Relaxed surfaces of ZnMgHg2S4 (I-42m)

Miller indices refer to the conventional cell with roughly a = 5.7 Å, c = 11.4 Å. A slab's termination, or an adsorbate's site, needn't be the most stable one. Unless it was free, the lattice is the bulk crystal's, which may come from another functional.

A (001) slab (6 Hg, 3 Mg, 12 S and 3 Zn atoms), relaxed in r2SCAN+rVV10:
24
Lattice="5.7039 0 0 0 5.7039 0 0 0 31.3548" pbc="T T F"
Hg 0 2.852 8.345
S 4.123 1.175 8.624
S 1.581 4.529 8.624
Zn 0 0 9.965
Mg 2.852 2.852 9.976
S 1.35 1.407 11.283
S 4.354 4.297 11.283
Hg 2.852 0 12.776
Hg 0 2.852 12.896
S 4.212 1.455 14.391
S 1.491 4.249 14.391
Mg 0 0 15.677
Zn 2.852 2.852 15.677
S 1.491 1.455 16.964
S 4.212 4.249 16.964
Hg 0 2.852 18.459
Hg 2.852 0 18.578
S 4.354 1.407 20.072
S 1.35 4.297 20.072
Zn 0 0 21.39
Mg 2.852 2.852 21.379
S 1.581 1.175 22.73
S 4.123 4.529 22.73
Hg 0 2.852 23.01

A (102) slab (12 Hg, 6 Mg, 24 S and 6 Zn atoms), relaxed in r2SCAN+rVV10:
48
Lattice="5.7039 0 0 0 16.0969 0 0 0 24.6372" pbc="T T F"
S 1.582 4 6.983
S 1.625 11.955 7.039
S 1.356 8.258 7.212
S 1.231 0.065 7.256
Hg 2.508 6.17 7.748
Mg 2.575 1.97 7.767
Zn 2.563 10.055 7.84
Hg 2.53 14.146 7.78
Hg 0.098 4.027 8.988
Hg 0.074 12.079 8.99
Zn 0.062 0.002 9.247
S 4.404 1.904 9.313
Mg 0.041 8.071 9.253
S 4.289 10.031 9.294
S 4.412 14.188 9.443
S 4.343 6.071 9.472
S 1.51 16.061 11.122
S 1.602 7.949 11.173
S 1.485 4.166 11.261
S 1.365 12.159 11.346
Zn 2.925 6.003 11.364
Mg 2.917 14.054 11.404
Hg 2.932 2.112 11.461
Hg 2.89 10.173 11.513
Hg 0.038 7.909 13.124
Mg 0.065 4.028 13.233
Hg 0.08 15.97 13.176
S 4.217 5.923 13.291
Zn 0.073 12.078 13.273
S 4.337 13.916 13.377
S 4.362 2.02 13.515
S 4.454 10.133 13.464
S 1.56 3.894 15.195
S 1.491 12.011 15.165
S 1.552 0.081 15.324
S 1.437 8.05 15.343
Zn 2.914 1.983 15.391
Mg 2.893 10.011 15.384
Hg 2.926 6.003 15.647
Hg 2.95 14.055 15.649
Zn 5.415 8.027 16.797
Mg 5.427 0.015 16.87
Hg 5.382 3.935 16.857
Hg 5.36 11.912 16.889
S 4.083 1.92 17.381
S 4.207 9.824 17.425
S 4.477 6.126 17.598
S 4.434 14.082 17.654

A (110) slab (6 Hg, 3 Mg, 12 S and 3 Zn atoms), relaxed in r2SCAN+rVV10 with the first 8 atoms held:
24
Lattice="6.9649 0 0 -2.2937 6.5764 0 0 0 24.4695" pbc="T T F"
S 3.383 2.544 11.193
Hg 3.482 0 11.26
Hg -1.147 3.288 11.26
S -1.246 5.832 11.326
Zn 0 0 13.276
S 0.082 2.334 13.276
Mg 2.336 3.288 13.276
S 2.494 5.731 13.276
S -1.307 5.876 7.072
S 3.315 2.592 7.18
Hg 3.171 0.198 7.72
Hg 5.529 3.517 7.72
Zn 2.373 3.262 9.176
Mg -2.277 6.565 9.192
S 0.187 2.424 9.254
S 2.444 5.602 9.254
S -1.186 5.789 15.176
S 3.43 2.511 15.323
Hg -1.059 3.232 15.431
Hg 1.271 6.512 15.431
Mg 6.717 0.176 16.905
Zn 2.054 3.488 16.861
S 0.138 2.471 17.513
S 2.384 5.633 17.513

A (101) slab (12 Hg, 6 Mg, 24 S and 6 Zn atoms), relaxed in r2SCAN+rVV10:
48
Lattice="5.7039 0 0 0 12.7085 0 0 0 29.6114" pbc="T T F"
S 0.953 4.249 7.49
S 4.211 10.673 7.727
Zn 0.059 12.038 8.21
Hg 2.696 3.544 8.788
S 4.079 6.776 8.764
S 1.652 0.562 8.933
Hg 5.446 8.733 9.006
Mg 5.684 5.076 9.496
Mg 2.931 11.332 9.71
S 4.305 3.24 10.531
S 1.474 9.545 10.534
Hg 0.169 1.199 10.892
Hg 3.045 7.385 10.945
S 1.442 5.498 11.524
S 4.407 11.902 11.586
Zn 2.858 3.791 12.298
Zn 0.049 10.127 12.308
S 1.475 2.014 12.919
S 4.332 8.365 12.911
Hg 0.061 6.313 13.471
Hg 2.9 12.688 13.484
S 4.233 4.348 14.09
S 1.418 10.695 14.095
Mg 0 2.532 14.808
Mg 2.852 8.85 14.803
S 4.27 0.687 15.516
S 1.381 7.034 15.521
Hg 2.913 5.069 16.14
Hg 0.048 11.403 16.128
S 1.481 3.018 16.7
S 4.327 9.369 16.693
Zn 2.901 1.256 17.303
Zn 0.006 7.591 17.314
S 1.555 12.189 18.025
S 4.294 5.884 18.088
Hg 0.193 3.998 18.667
Hg 3.021 10.183 18.719
S 4.326 1.837 19.077
S 1.453 8.142 19.08
Mg 0.079 0.05 19.901
Mg 2.832 6.306 20.115
Hg 2.594 2.65 20.605
S 4.504 10.82 20.678
S 1.227 4.607 20.848
Hg 5.548 7.839 20.823
Zn 2.911 12.053 21.401
S 1.359 0.709 21.884
S 3.805 7.133 22.121

A (211) slab (20 Hg, 10 Mg, 40 S and 10 Zn atoms), relaxed in r2SCAN+rVV10 with the first 28 atoms held:
80
Lattice="10.6574 0 0 0.0548 13.9297 0 0 0 26.7643" pbc="T T F"
Zn 1.526 2.33 11.516
Zn 1.554 9.294 11.516
S 2.318 4.504 11.836
S 2.345 11.469 11.836
Hg 8.381 3.491 12.138
Hg 8.409 10.456 12.138
S 9.055 5.924 12.481
S 9.082 12.888 12.481
Mg 4.579 4.653 12.76
Mg 4.607 11.618 12.76
S 5.471 6.904 13.121
S 5.498 13.869 13.121
Hg 0.777 5.815 13.382
Hg 0.804 12.78 13.382
S 1.473 1.282 13.602
S 1.5 8.247 13.602
Zn 7.605 0.012 14.004
Zn 7.632 6.977 14.004
S 8.396 2.186 14.324
S 8.423 9.151 14.324
Hg 3.802 1.174 14.627
Hg 3.83 8.139 14.627
S 4.476 3.606 14.97
S 4.503 10.571 14.97
Mg 10.657 2.336 15.249
Mg 10.685 9.301 15.249
S 0.892 4.586 15.61
S 0.919 11.551 15.61
S 7.442 3.652 7.305
S 7.65 11.122 7.356
S 4.193 4.527 7.829
S 3.953 11.905 7.863
Zn 6.233 5.377 8.118
Hg 7.156 9.06 8.252
S 10.503 13.325 8.429
Zn 6.077 12.366 8.525
Hg 9.421 3.968 8.625
S 0.148 5.981 8.644
Mg 5.669 2.705 8.758
Hg 2.283 13.415 8.878
Hg 9.87 11.101 8.952
S 6.76 0.439 9.255
Hg 2.424 5.249 9.308
S 6.968 7.049 9.441
S 2.962 1.675 9.804
S 2.852 8.359 9.82
Mg 3.705 10.63 9.832
Mg 9.005 0.213 10.263
Mg 9.345 6.925 10.28
S 10.046 2.373 10.605
S 10.039 9.281 10.551
Hg 4.936 8.042 11.044
S 5.967 10.626 10.978
Hg 4.976 1.122 11.094
S 6.053 3.626 11.132
Hg 6.922 3.839 15.417
Hg 6.851 10.433 16.018
S 7.825 12.795 15.988
S 7.679 6.042 16.101
Zn 3.132 4.838 16.421
Zn 3.151 11.673 16.592
S 3.719 0.037 16.907
S 3.617 6.989 16.892
Mg 5.951 7.265 17.252
S 10.436 1.079 17.385
Mg 6.101 13.555 17.395
Hg 10.1 5.307 17.489
S 10.411 8.132 17.469
Hg 10.293 12.082 17.596
Hg 1.815 2.076 18.053
Hg 1.71 9.275 18.231
S 6.657 9.272 18.24
Zn 8.857 2.306 18.536
Zn 8.86 9.528 18.557
S 3.275 3.857 18.657
S 3.295 10.874 18.7
Hg 5.239 2.574 18.8
S 6.989 1.071 19.101
S 8.853 4.37 19.277
S 9.407 11.406 19.639

A (211) slab (32 Hg, 16 Mg, 64 S and 16 Zn atoms), relaxed in r2SCAN+rVV10 with the first 30 atoms held:
128
Lattice="10.6574 0 0 0.0548 13.9297 0 0 0 34.2309" pbc="T T F"
S 4.476 3.606 14.97
S 4.503 10.571 14.97
Mg 10.657 2.336 15.249
Mg 10.685 9.301 15.249
S 0.892 4.586 15.61
S 0.919 11.551 15.61
Hg 6.855 3.497 15.871
Hg 6.882 10.462 15.871
S 7.579 5.929 16.091
S 7.606 12.894 16.091
Zn 3.053 4.659 16.493
Zn 3.08 11.624 16.493
S 3.844 6.833 16.813
S 3.872 13.798 16.813
Hg 9.908 5.821 17.115
Hg 9.935 12.786 17.115
S 10.554 1.288 17.458
S 10.581 8.253 17.458
Mg 6.078 0.018 17.738
Mg 6.106 6.983 17.738
S 6.97 2.268 18.099
S 6.997 9.233 18.099
Hg 2.276 1.18 18.36
Hg 2.303 8.145 18.36
S 2.999 3.612 18.58
S 3.027 10.577 18.58
Zn 9.131 2.342 18.982
Zn 9.158 9.307 18.982
S 9.922 4.516 19.302
S 9.95 11.481 19.302
S 7.275 3.622 7.364
S 7.688 11.069 7.442
S 4.113 4.575 7.789
S 3.977 11.885 7.839
Zn 6.155 5.372 8.225
Hg 7.115 9.041 8.375
S 10.553 13.274 8.375
Zn 6.094 12.375 8.474
S 10.529 6.021 8.554
Hg 9.269 3.86 8.678
Mg 5.426 2.651 8.807
Hg 2.168 5.407 8.862
Hg 2.316 13.422 8.881
Hg 9.931 11.091 9.066
S 6.743 0.436 9.263
S 6.875 7.032 9.562
Mg 3.712 10.573 9.783
S 3.165 1.597 9.866
S 2.815 8.325 9.867
Mg 9.044 0.277 10.134
Mg 9.27 6.96 10.358
S 10.122 2.407 10.582
S 9.973 9.308 10.688
S 5.994 3.544 11.12
S 5.865 10.538 11.055
Hg 4.74 7.842 11.229
Hg 5.135 0.899 11.273
Zn 1.665 2.506 11.418
S 2.398 4.679 11.646
Zn 1.521 9.306 11.575
S 2.324 11.531 11.671
Hg 8.287 3.432 12.049
Hg 8.152 10.546 12.163
S 9.025 12.946 12.343
S 9.072 5.886 12.525
Mg 4.562 4.599 12.734
Mg 4.518 11.602 12.781
Hg 0.841 5.662 13.284
S 5.477 6.834 13.284
Hg 0.728 12.783 13.343
S 5.472 13.766 13.399
S 1.429 1.312 13.489
S 1.446 8.205 13.609
Zn 7.671 0.031 14.01
Zn 7.705 6.988 14.011
S 8.408 2.207 14.312
S 8.417 9.193 14.295
Hg 3.626 1.244 14.692
Hg 3.724 8.179 14.676
Hg 5.321 3.51 19.621
Hg 5.354 10.42 19.61
S 6.014 5.948 19.919
S 6.051 12.86 19.921
Mg 1.531 4.651 20.219
Mg 1.547 11.669 20.196
S 2.405 6.913 20.58
S 2.423 13.914 20.614
Hg 8.419 12.85 20.837
Hg 8.349 5.817 20.867
S 9.146 1.293 21.081
S 9.17 8.237 21.073
Zn 4.577 0.096 21.37
Zn 4.544 6.871 21.485
S 5.356 2.233 21.788
S 5.326 9.112 21.84
Hg 0.787 1.254 22.281
Hg 0.782 7.907 22.254
S 1.517 3.669 22.432
S 1.452 10.486 22.363
Mg 7.61 2.254 22.723
Mg 7.628 9.243 22.657
Hg 3.842 10.881 22.84
S 8.672 4.518 23.045
S 8.628 11.498 23.091
S 4.843 5.793 23.472
S 4.78 13.021 23.464
Hg 3.838 3.448 23.555
Zn 0.222 11.75 23.857
Zn 0.183 4.653 24.12
S 0.718 13.88 24.422
S 0.787 6.928 24.524
Mg 3.018 0.226 24.716
S 7.448 8.029 24.845
S 7.368 1.118 24.944
Mg 3.142 6.508 24.931
Hg 7.093 12.113 24.893
Hg 7.381 5.038 25.015
Hg 9.412 9.118 25.548
S 3.638 2.249 25.74
Hg 9.339 2.229 25.693
Zn 5.847 2.554 26.011
Zn 5.814 9.19 25.994
S 0.336 10.786 26.118
S 0.307 3.776 26.192
Hg 2.248 9.429 26.312
S 5.725 11.292 26.64
S 4.006 7.938 26.679
S 6.353 4.481 27.026
